Relaxed structures: Fm-3m CaF2(111) on I41/a CaZnF4(101)

5 cells of CaF2(111) on 2 of CaZnF4(101), with [1-21] along [11-1]; the film is strained by +4.4% and −4.7% in the plane and +0.6% along its normal. The learned potential PET-MAD placed the film on the substrate, for up to three pairs of terminations. DFT then relaxed up to 6 Å on each side of the interface, with the rest of the substrate held and the rest of the film rigid, and the same atoms of each slab alone.

The interface (46 Ca, 124 F and 16 Zn atoms), relaxed in r2SCAN+rVV10:
186
Lattice="-2.6197 6.0564 0 -7.8591 -6.0564 0 0 0 50.4" pbc="T T F"
F -9.705 0.296 6.791
F -4.465 0.296 6.791
Zn -8.064 -4.359 7.588
F -4.173 -2.823 7.639
Zn -5.444 1.697 7.588
F -1.553 3.233 7.639
F -6.941 -2.785 7.856
F -4.322 3.272 7.856
Ca -8.368 -0.926 8.189
Ca -3.129 -0.926 8.189
F -7.032 0.829 8.318
F -1.793 0.829 8.318
F -7.005 -5.193 9.348
F -4.385 0.863 9.348
Ca -5.477 -3.398 9.44
Ca -2.857 2.659 9.44
F -6.735 -1.24 10.012
F -4.115 4.817 10.012
F -9.309 -1.706 10.238
F -4.07 -1.706 10.238
Zn -5.514 0.068 10.771
Zn -0.274 0.068 10.771
F -6.7 1.614 10.978
F -1.461 1.614 10.978
F -6.607 -3.398 11.437
F -3.988 2.659 11.437
Zn -7.952 -2.021 11.684
Zn -2.713 -2.02 11.684
F -9.524 0.074 12.263
F -4.285 0.074 12.263
F -6.904 -0.588 12.581
F -1.665 -0.588 12.581
Ca -7.859 1.524 12.977
Ca -2.62 1.524 12.977
F -9.208 -2.558 13.089
F -3.968 -2.558 13.089
F -6.511 -2.912 14.047
F -3.891 3.144 14.047
Ca -5.239 -0.938 14.159
Ca -2.62 5.118 14.159
F -6.194 1.173 14.556
F -0.955 1.173 14.556
F -8.814 0.512 14.873
F -3.575 0.512 14.873
Zn -7.859 -3.4 15.339
Zn -5.239 2.657 15.339
F -9.208 -2.086 15.768
F -3.968 -2.086 15.768
F -6.511 -1.118 16.091
F -3.891 4.938 16.091
Zn -7.859 0.195 16.52
Zn -2.62 0.195 16.52
F -6.904 -3.716 16.987
F -4.285 2.34 16.987
F -6.904 1.679 17.304
F -1.665 1.679 17.304
Ca -5.239 -2.266 17.701
Ca -2.62 3.79 17.701
F -9.208 -0.292 17.813
F -3.968 -0.292 17.813
F -6.511 -0.646 18.771
F -1.271 -0.646 18.771
Ca -7.859 -4.728 18.882
Ca -5.239 1.328 18.882
F -8.814 -2.617 19.279
F -3.575 -2.617 19.279
F -6.194 -3.278 19.597
F -3.575 2.778 19.597
Zn -7.848 -1.106 20.08
Zn -2.617 -1.135 20.068
F -9.307 0.073 20.525
F -3.941 0.216 20.463
F -6.606 1.075 20.64
F -1.264 1.156 20.895
Zn -2.538 2.554 21.161
Zn -5.248 -3.629 21.256
F -6.949 -1.369 21.779
F -4.323 4.666 21.761
F -4.369 -2.004 21.935
F -9.472 -2.163 22.129
Ca -5.238 0.074 22.319
F -6.739 -4.077 22.421
F -4.018 2.1 22.417
Ca -2.631 6.013 22.546
F -6.723 1.759 22.981
Ca -5.485 3.777 23.633
Ca -7.726 -2.498 23.711
F -3.38 -0.075 23.784
F -1.192 1.642 23.838
F -8.801 -0.409 24.059
Zn -3.122 1.854 24.256
F -6.162 -0.809 24.363
F -3.333 3.851 24.353
Zn -7.414 0.868 24.527
F -5.195 1.89 24.909
F -5.926 -3.692 25.093
F -3.621 -1.745 26
F -7.856 -2.5 26.062
F -2.985 1.889 26.222
F -2.886 5.759 26.334
F -7.053 0.664 26.452
Ca -5.941 -1.326 26.722
Ca -6.753 -4.763 27.075
Ca -2.364 -0.073 27.1
Ca -5.607 2.338 27.078
Ca -2.001 3.767 27.077
F -4.621 0.32 27.719
F -5.202 -3.187 27.797
F -4.195 3.945 27.847
F -8.568 -0.697 27.926
F -1.007 1.738 27.904
F -6.201 -1.221 29.28
F -6.737 -4.777 29.428
F -2.499 -0.035 29.376
F -5.67 2.367 29.381
F -2.053 3.636 29.443
Ca -4.807 0.366 30.149
Ca -5.327 -3.203 30.173
Ca -8.458 -0.782 30.165
Ca -1.121 1.64 30.199
Ca -4.255 4.013 30.208
F -7.564 -2.776 30.986
F -3.898 -1.61 30.965
F -7.036 0.817 30.972
F -3.396 1.989 30.975
F -2.866 5.675 30.983
F -5.401 -3.247 32.522
F -8.544 -0.824 32.522
F -4.877 0.387 32.522
F -1.209 1.598 32.522
F -4.353 4.021 32.522
Ca -7.645 -2.835 33.319
Ca -3.977 -1.623 33.319
Ca -7.121 0.799 33.319
Ca -3.453 2.01 33.319
Ca -2.929 5.644 33.319
F -6.745 -4.844 34.115
F -6.221 -1.21 34.115
F -2.553 0.001 34.115
F -5.697 2.423 34.115
F -2.029 3.635 34.115
F -7.671 -2.843 35.675
F -4.004 -1.632 35.675
F -7.147 0.791 35.675
F -3.48 2.002 35.675
F -2.956 5.636 35.675
Ca -6.771 -4.853 36.471
Ca -6.247 -1.22 36.471
Ca -2.58 -0.008 36.471
Ca -5.723 2.414 36.471
Ca -2.056 3.625 36.471
F -5.347 -3.229 37.268
F -8.491 -0.807 37.268
F -4.824 0.405 37.268
F -1.156 1.616 37.268
F -4.3 4.038 37.268
F -6.84 -4.873 38.825
F -6.316 -1.239 38.825
F -2.648 -0.028 38.825
F -5.792 2.395 38.825
F -2.124 3.606 38.825
Ca -5.424 -3.251 39.627
Ca -8.568 -0.828 39.627
Ca -4.9 0.383 39.627
Ca -1.232 1.594 39.627
Ca -4.376 4.017 39.627
F -7.681 -2.837 40.425
F -4.013 -1.626 40.425
F -7.157 0.796 40.425
F -3.489 2.008 40.425
F -2.965 5.641 40.425
F -5.514 -3.27 41.956
F -8.658 -0.848 41.956
F -4.99 0.364 41.956
F -1.323 1.575 41.956
F -4.466 3.997 41.956
Ca -7.758 -2.859 42.759
Ca -4.09 -1.647 42.759
Ca -7.234 0.775 42.759
Ca -3.566 1.986 42.759
Ca -3.042 5.62 42.759
F -6.909 -4.868 43.584
F -6.385 -1.234 43.584
F -2.717 -0.023 43.584
F -5.861 2.4 43.584
F -2.193 3.611 43.584

The strained slab of Fm-3m CaF2(111) alone (30 Ca and 60 F atoms), relaxed in r2SCAN+rVV10:
90
Lattice="-2.6197 6.0564 0 -7.8591 -6.0564 0 0 0 30.72" pbc="T T F"
F -7.496 -2.814 6.699
F -3.828 -1.602 6.699
F -6.972 0.82 6.699
F -3.304 2.032 6.699
F -2.78 5.665 6.699
Ca -6.647 -4.823 7.511
Ca -6.123 -1.189 7.511
Ca -2.455 0.022 7.511
Ca -5.599 2.445 7.511
Ca -1.932 3.656 7.511
F -5.224 -3.201 8.308
F -8.368 -0.779 8.308
F -4.7 0.432 8.308
F -1.033 1.644 8.308
F -4.176 4.066 8.308
F -6.718 -4.843 9.84
F -6.194 -1.21 9.84
F -2.527 0.002 9.84
F -5.67 2.424 9.84
F -2.003 3.635 9.84
Ca -5.307 -3.22 10.641
Ca -8.45 -0.798 10.641
Ca -4.783 0.413 10.641
Ca -1.115 1.625 10.641
Ca -4.259 4.047 10.641
F -7.562 -2.808 11.434
F -3.894 -1.597 11.434
F -7.038 0.825 11.434
F -3.37 2.037 11.434
F -2.846 5.67 11.434
F -5.39 -3.241 12.987
F -8.533 -0.818 12.987
F -4.866 0.393 12.987
F -1.198 1.604 12.987
F -4.342 4.027 12.987
Ca -7.634 -2.829 13.784
Ca -3.966 -1.618 13.784
Ca -7.109 0.805 13.784
Ca -3.442 2.016 13.784
Ca -2.918 5.65 13.784
F -6.734 -4.838 14.58
F -6.21 -1.205 14.58
F -2.542 0.007 14.58
F -5.686 2.429 14.58
F -2.018 3.64 14.58
F -7.66 -2.837 16.14
F -3.993 -1.626 16.14
F -7.136 0.797 16.14
F -3.468 2.008 16.14
F -2.945 5.642 16.14
Ca -6.76 -4.848 16.936
Ca -6.236 -1.214 16.936
Ca -2.569 -0.003 16.936
Ca -5.712 2.42 16.936
Ca -2.045 3.631 16.936
F -5.336 -3.223 17.733
F -8.48 -0.801 17.733
F -4.812 0.41 17.733
F -1.145 1.622 17.733
F -4.288 4.044 17.733
F -6.829 -4.867 19.29
F -6.305 -1.233 19.29
F -2.637 -0.022 19.29
F -5.781 2.401 19.29
F -2.113 3.612 19.29
Ca -5.413 -3.245 20.092
Ca -8.556 -0.822 20.092
Ca -4.889 0.389 20.092
Ca -1.221 1.6 20.092
Ca -4.365 4.023 20.092
F -7.669 -2.832 20.89
F -4.002 -1.62 20.89
F -7.145 0.802 20.89
F -3.478 2.013 20.89
F -2.954 5.647 20.89
F -5.503 -3.264 22.421
F -8.647 -0.842 22.421
F -4.979 0.369 22.421
F -1.312 1.581 22.421
F -4.455 4.003 22.421
Ca -7.746 -2.853 23.223
Ca -4.079 -1.642 23.223
Ca -7.223 0.781 23.223
Ca -3.555 1.992 23.223
Ca -3.031 5.626 23.223
F -6.898 -4.862 24.049
F -6.374 -1.228 24.049
F -2.706 -0.017 24.049
F -5.85 2.406 24.049
F -2.182 3.617 24.049

The interface (46 Ca, 124 F and 16 Zn atoms), relaxed in r2SCAN+rVV10:
186
Lattice="-2.6197 6.0564 0 -7.8591 -6.0564 0 0 0 50.4" pbc="T T F"
F -9.734 -1.059 6.606
F -4.494 -1.059 6.606
Ca -8.296 0.522 7.152
Ca -3.056 0.522 7.152
F -6.679 -3.491 7.341
F -4.059 2.566 7.341
F -6.733 2.09 7.536
F -1.494 2.09 7.536
Zn -5.397 -2.129 7.934
Zn -2.777 3.927 7.934
F -6.886 -0.798 8.244
F -1.647 -0.798 8.244
Zn -8.048 -4.041 8.991
F -9.402 0.466 8.998
F -4.162 0.466 8.998
Zn -5.428 2.015 8.991
F -4.29 -2.209 9.548
F -1.671 3.847 9.548
F -6.936 -2.844 10.034
F -4.316 3.213 10.034
F -6.647 1.248 10.341
F -1.407 1.248 10.341
Ca -7.887 -0.725 10.411
Ca -2.647 -0.725 10.411
Ca -5.242 -3.218 11.558
F -9.025 0.855 11.589
F -3.786 0.855 11.589
Ca -2.622 2.838 11.558
F -6.194 -1.093 11.951
F -3.575 4.963 11.951
F -8.814 -1.754 12.268
F -3.575 -1.754 12.268
Zn -7.859 -5.666 12.735
Zn -5.239 0.39 12.735
F -6.588 1.704 13.164
F -1.348 1.704 13.164
F -6.511 -3.384 13.487
F -3.891 2.672 13.487
Zn -7.859 -2.071 13.916
Zn -5.239 3.985 13.916
F -9.524 0.074 14.382
F -4.285 0.074 14.382
F -6.904 -0.588 14.7
F -1.665 -0.588 14.7
Ca -7.859 1.524 15.097
Ca -2.62 1.524 15.097
F -9.208 -2.558 15.209
F -3.968 -2.558 15.209
F -6.511 -2.912 16.166
F -3.891 3.144 16.166
Ca -5.239 -0.938 16.278
Ca -2.62 5.118 16.278
F -6.194 1.173 16.675
F -0.955 1.173 16.675
F -8.814 0.512 16.992
F -3.575 0.512 16.992
Zn -7.859 -3.4 17.459
Zn -5.239 2.657 17.459
F -9.208 -2.086 17.888
F -3.968 -2.086 17.888
F -6.511 -1.118 18.211
F -3.891 4.938 18.211
Zn -7.859 0.195 18.64
Zn -2.62 0.195 18.64
F -6.904 -3.716 19.106
F -4.285 2.34 19.106
F -6.904 1.679 19.424
F -1.665 1.679 19.424
F -9.258 -0.289 19.828
F -4.055 -0.244 19.842
Ca -2.607 3.781 19.794
Ca -5.249 -2.24 19.853
F -1.214 -0.651 20.905
Ca -7.816 -4.754 20.962
Ca -5.235 1.361 20.969
F -8.719 -2.658 21.212
F -6.439 -0.653 21.155
F -3.505 -2.523 21.318
F -3.542 2.751 21.792
F -6.116 -3.35 21.865
Zn -7.854 -1.407 22.341
Zn -2.415 -1.268 22.267
F -9.103 0.082 22.434
F -3.793 0.099 22.537
F -1.145 1.225 23.005
F -6.265 1.584 23.057
Zn -2.617 2.461 23.476
Zn -5.236 -3.386 23.605
F -6.648 -1.668 23.824
F -4.007 4.514 23.839
F -9.269 -2.163 23.933
Ca -5.221 0.028 24.193
Ca -10.229 -0.049 24.322
F -4.343 -2.032 24.729
F -8.277 1.144 24.8
F -3.709 1.686 24.907
F -0.977 1.194 25.884
F -9.436 -0.876 26.359
F -5.623 0.242 26.357
F -6.186 -3.195 26.641
F -5.029 3.999 26.647
Ca -8.346 -2.924 27.137
Ca -4.616 -1.733 27.132
Ca -8.002 0.78 27.156
Ca -4.325 1.973 27.169
Ca -1.03 -0.526 27.364
F -3.221 0.113 27.924
F -2.691 3.379 27.928
F -7.143 -1.175 27.991
F -6.475 2.272 27.967
F -7.513 -4.935 28.119
F -4.771 -1.678 29.442
F -8.464 -2.923 29.549
F -4.31 1.951 29.547
F -1.123 -0.558 29.6
F -7.967 0.757 29.594
Ca -7.077 -1.27 30.298
Ca -3.409 -0.072 30.33
Ca -6.545 2.35 30.33
Ca -2.837 3.512 30.34
Ca -7.562 -4.915 30.377
F -6.157 -3.254 31.132
F -9.315 -0.894 31.139
F -5.637 0.322 31.122
F -1.98 1.521 31.131
F -5.151 3.971 31.139
F -7.668 -4.944 32.679
F -7.144 -1.31 32.679
F -3.477 -0.099 32.679
F -6.62 2.324 32.679
F -2.953 3.535 32.679
Ca -6.244 -3.32 33.476
Ca -9.388 -0.898 33.476
Ca -5.72 0.313 33.476
Ca -2.053 1.525 33.476
Ca -5.196 3.947 33.476
F -8.488 -2.908 34.272
F -4.82 -1.696 34.272
F -1.153 -0.485 34.272
F -7.964 0.726 34.272
F -4.296 1.938 34.272
F -6.271 -3.329 35.831
F -9.415 -0.906 35.831
F -5.747 0.305 35.831
F -2.079 1.516 35.831
F -5.223 3.939 35.831
Ca -8.515 -2.917 36.628
Ca -4.847 -1.705 36.628
Ca -1.179 -0.494 36.628
Ca -7.991 0.717 36.628
Ca -4.323 1.928 36.628
F -7.615 -4.926 37.424
F -7.091 -1.292 37.424
F -3.423 -0.081 37.424
F -6.567 2.341 37.424
F -2.899 3.553 37.424
F -8.583 -2.936 38.982
F -4.916 -1.725 38.982
F -1.248 -0.513 38.982
F -8.059 0.698 38.982
F -4.392 1.909 38.982
Ca -7.691 -4.948 39.784
Ca -7.167 -1.314 39.784
Ca -3.5 -0.103 39.784
Ca -6.643 2.32 39.784
Ca -2.976 3.531 39.784
F -6.28 -3.323 40.581
F -9.424 -0.901 40.581
F -5.756 0.311 40.581
F -2.089 1.522 40.581
F -5.232 3.944 40.581
F -7.781 -4.967 42.113
F -7.257 -1.333 42.113
F -3.59 -0.122 42.113
F -6.734 2.3 42.113
F -3.066 3.512 42.113
Ca -6.357 -3.344 42.915
Ca -9.501 -0.922 42.915
Ca -5.833 0.289 42.915
Ca -2.166 1.501 42.915
Ca -5.309 3.923 42.915
F -8.652 -2.931 43.74
F -4.985 -1.72 43.74
F -1.317 -0.508 43.74
F -8.128 0.703 43.74
F -4.461 1.914 43.74
